Relaxed structures: In0.625Al0.25Ga0.125As0.875P0.125/InP on InP(001)

Each layer is strained to the substrate's lattice, and an alloy is one quasirandom cell.

A superlattice of the two layers (Al6As22Ga3In39P26), relaxed in r2SCAN:
96
Lattice="8.3226 0 0 0 8.3226 0 0 0 35.3825" pbc="T T T"
In 0.006 0.025 0.741
Ga 4.157 0.036 0.728
In 4.16 4.138 0.727
In 0 4.132 0.775
As 2.183 0.085 2.212
As 6.141 0.088 2.191
As 2.106 4.077 2.323
As 6.216 4.079 2.32
Al 6.205 2.045 3.674
Al 2.119 2.053 3.689
In 6.191 6.284 3.735
In 2.13 6.271 3.753
As 8.316 2.063 4.97
As 4.17 1.979 5.096
As 8.314 6.227 5.236
As 4.169 6.326 5.388
Al 4.169 0.084 6.68
In 8.318 0.069 6.659
In 4.204 4.059 6.715
In 8.281 4.062 6.696
As 2.172 0.125 8.118
As 6.15 0.127 8.129
As 2.084 4.049 8.235
P 6.24 4.039 8.241
Ga 2.067 2.048 9.637
Al 6.266 2.093 9.6
In 6.204 6.237 9.575
In 2.12 6.285 9.613
P 8.317 2.058 10.866
As 4.175 2.003 10.983
As 8.313 6.248 11.098
As 4.173 6.342 11.226
In 8.31 0.111 12.514
In 0.002 4.037 12.487
Ga 4.169 0.094 12.552
In 4.159 4.092 12.571
As 2.165 0.136 13.996
As 6.153 0.137 14.017
As 2.056 4.042 14.099
As 6.265 4.04 14.098
Al 2.095 2.063 15.525
Al 6.227 2.068 15.533
In 2.086 6.276 15.469
In 6.235 6.269 15.474
As 0.001 2.05 16.864
As 4.159 2.078 16.894
As 4.159 6.246 17.039
As 0.001 6.263 17.023
In 4.16 0.04 18.548
In 0.001 4.116 18.502
In 4.159 4.123 18.538
In 0 0.04 18.55
P 2.081 0.019 20.017
P 6.241 0.02 20.016
P 2.071 4.139 19.998
P 6.25 4.139 19.995
In 2.078 2.084 21.501
In 6.243 2.085 21.499
In 2.078 6.236 21.457
In 6.244 6.235 21.456
P 4.161 6.239 22.932
P 8.322 6.24 22.935
P 4.161 2.082 22.963
P 8.322 2.081 22.965
In -0.001 4.168 24.419
In 4.161 4.168 24.419
In -0.001 8.315 24.419
In 4.161 8.314 24.419
P 2.079 4.163 25.887
P 6.242 4.163 25.887
P 2.078 8.32 25.892
P 6.243 8.32 25.892
In 2.077 2.083 27.361
In 6.245 2.083 27.36
In 2.076 6.238 27.36
In 6.245 6.238 27.359
P 4.161 2.084 28.828
P 8.322 2.093 28.843
P 4.161 6.239 28.818
P 8.322 6.229 28.834
In 4.162 4.168 30.296
In 8.321 4.167 30.337
In 4.161 8.316 30.284
In 8.321 8.316 30.287
P 2.08 8.31 31.749
P 2.102 4.175 31.792
P 6.22 4.174 31.796
P 6.241 8.31 31.751
In 2.098 2.061 33.215
In 6.223 2.06 33.219
In 2.1 6.263 33.264
In 6.222 6.264 33.268
P 0.002 2.088 34.647
P 4.158 1.98 34.718
P 0.001 6.232 34.711
P 4.159 6.351 34.787
